Relaxed structures from a DFT study of the aqueous equilibrium [Cu(NH3)2]⁺ + NH3 + H2O ⇌ [Cu(NH3)3(H2O)]⁺

They can include metastable forms and fragments. Learned potentials proposed many of the starting structures.

A dissolved species (1 Cu, 9 H and 3 N atoms, charge +1, singlet), relaxed in B3LYP-D4 in a continuum of water:
13
pbc="F F F"
Cu 0.066 0.064 0.063
N -1.323 -0.938 -1.134
H -2.069 -0.336 -1.49
H -1.783 -1.699 -0.627
H -0.882 -1.367 -1.951
N -0.255 2.056 0.371
H -0.044 2.602 -0.468
H 0.311 2.456 1.124
H -1.231 2.257 0.604
N 1.589 -1.099 0.776
H 2.057 -1.618 0.028
H 2.318 -0.576 1.267
H 1.245 -1.802 1.437

A dissolved species with 12 outer waters (1 Cu, 33 H, 3 N and 12 O atoms, charge +1, singlet), relaxed in B3LYP-D4 in a continuum of water:
49
pbc="F F F"
Cu 0.743 -1.894 0.978
N 0.179 -3.109 -0.517
H -0.825 -3.021 -0.699
H 0.376 -4.101 -0.375
H 0.667 -2.826 -1.374
N -0.732 -0.331 1.154
H -0.778 0.244 0.31
H -0.556 0.307 1.931
H -1.669 -0.717 1.291
N 2.193 -1.571 2.327
H 2.745 -2.386 2.599
H 2.842 -0.878 1.938
H 1.807 -1.159 3.183
O 1.602 -1.561 -2.785
H 0.726 -1.512 -3.254
H 2.253 -1.755 -3.476
O 0.613 0.101 4.398
H 0.686 0.364 5.329
H -0.319 -0.141 4.283
O 1.98 0.929 -1.61
H 1.895 0.015 -1.97
H 2.439 0.855 -0.741
O -0.853 -1.43 -3.924
H -1.286 -2.297 -3.749
H -1.347 -0.802 -3.347
O -0.494 2.022 -1.327
H -0.565 2.408 -0.425
H 0.417 1.635 -1.393
O 1.486 2.073 2.596
H 1.148 1.4 3.226
H 0.689 2.425 2.135
O -2.245 -3.744 -3.161
H -1.653 -4.456 -2.874
H -2.51 -3.284 -2.327
O 3.221 0.928 0.865
H 2.599 1.379 1.495
H 4.019 1.477 0.854
O -2.255 0.198 -2.148
H -2.998 0.68 -2.541
H -1.631 0.895 -1.797
O -2.814 -2.208 -0.947
H -2.666 -1.299 -1.305
H -3.718 -2.207 -0.599
O -0.71 3.098 1.229
H -0.703 4.088 1.221
H -1.552 2.846 1.638
O -0.549 5.827 1.138
H -1.205 6.235 0.55
H -0.69 6.259 1.996

A dissolved species with 12 outer waters (1 Cu, 35 H, 3 N and 13 O atoms, charge +1, singlet), relaxed in B3LYP-D4 in a continuum of water:
52
pbc="F F F"
Cu -1.751 1.305 0.757
N -0.712 1.422 -1.028
H 0.248 1.753 -0.931
H -1.148 2.028 -1.725
H -0.649 0.496 -1.454
N -0.872 1.455 2.604
H 0.11 1.734 2.516
H -1.322 2.121 3.235
H -0.869 0.55 3.084
N -3.831 1.412 0.555
H -4.215 0.488 0.34
H -4.127 2.028 -0.206
H -4.317 1.736 1.394
O -1.535 -1.252 0.568
H -1.645 -1.992 1.202
H -1.434 -1.683 -0.308
O -0.747 -2.524 -1.789
H 0.059 -1.988 -2.018
H -1.201 -2.715 -2.623
O 2.114 1.337 -3.106
H 1.368 1.831 -3.515
H 2.321 1.859 -2.298
O 2.072 1.645 1.517
H 1.793 0.719 1.292
H 2.861 1.551 2.07
O 1.542 -1.119 -1.988
H 1.506 -0.916 -1.024
H 1.684 -0.247 -2.43
O 2.116 -3.29 1.345
H 2.012 -3.478 2.291
H 1.382 -3.783 0.906
O 0.464 4.511 -1.788
H 1.181 3.975 -1.369
H -0.276 4.471 -1.163
O 0.062 3.001 -4.067
H -0.812 2.585 -4.025
H 0.111 3.574 -3.262
O 2.514 2.926 -0.829
H 3.376 3.367 -0.78
H 2.396 2.469 0.046
O -0.057 -4.421 0.07
H -0.313 -3.825 -0.678
H -0.038 -5.319 -0.293
O 1.192 -0.782 0.753
H 0.21 -0.898 0.747
H 1.562 -1.659 1.02
O 0.035 -1.56 3.738
H -0.469 -2.248 3.255
H 0.639 -1.199 3.071
O -1.42 -3.474 2.258
H -0.988 -3.978 1.527
H -2.187 -3.997 2.535
